Relaxed crystal structures

CuHgTeI (Pmma), relaxed in r2SCAN:
{"group": "Pmma", "cell": {"a": 10.525, "b": 4.572, "c": 10.57}, "sites": [["Cu", "4i", 0.1218, 0, 0.2728], ["Hg", "2b", 0, 0.5, 0], ["Hg", "2f", 0.25, 0.5, 0.7099], ["Te", "4j", 0.0054, 0.5, 0.2549], ["I", "2e", 0.25, 0, 0.0498], ["I", "2e", 0.25, 0, 0.4847]]}

Cu2ScTe3 (C2/m), relaxed in r2SCAN:
{"group": "C2/m", "cell": {"a": 20.696, "b": 4.007, "c": 7.393, "beta": 98.69}, "sites": [["Cu", "4i", 0.0461, 0, 0.1485], ["Cu", "4i", 0.2876, 0, 0.5803], ["Sc", "4i", 0.3475, 0, 0.9572], ["Te", "4i", 0.0791, 0, 0.8263], ["Te", "4i", 0.2513, 0, 0.2287], ["Te", "4i", 0.4135, 0, 0.6428]]}

Cu2HgSnTe3S (Cm), relaxed in r2SCAN:
{"group": "Cm", "cell": {"a": 8.599, "b": 8.63, "c": 7.347, "beta": 125.19}, "sites": [["Cu", "4b", 0, 0.2234, 0], ["Hg", "2a", 0.4797, 0, 0.4681], ["Sn", "2a", 0.005, 0, 0.4662], ["Te", "2a", 0.6057, 0, 0.1859], ["Te", "4b", 0.1349, 0.2468, 0.765], ["S", "2a", 0.1013, 0, 0.204]]}

CuZnScTe3 (C2/m), relaxed in r2SCAN:
{"group": "C2/m", "cell": {"a": 20.87, "b": 4.203, "c": 7.363, "beta": 97.23}, "sites": [["Zn", "4i", 0.0469, 0, 0.1864], ["Cu", "4i", 0.2828, 0, 0.5774], ["Sc", "4i", 0.3452, 0, 0.9481], ["Te", "4i", 0.0825, 0, 0.8472], ["Te", "4i", 0.2488, 0, 0.2247], ["Te", "4i", 0.4098, 0, 0.6224]]}

CuHgTeI (Pna21), relaxed in r2SCAN:
{"group": "Pna2_1", "cell": {"a": 7.778, "b": 8.919, "c": 7.311}, "sites": [["Hg", "4a", 0.0364, 0.0575, 0.02], ["Cu", "4a", 0.0534, 0.6178, -0.0441], ["Te", "4a", 0.137, 0.1649, 0.3495], ["I", "4a", 0.083, 0.6262, 0.3184]]}
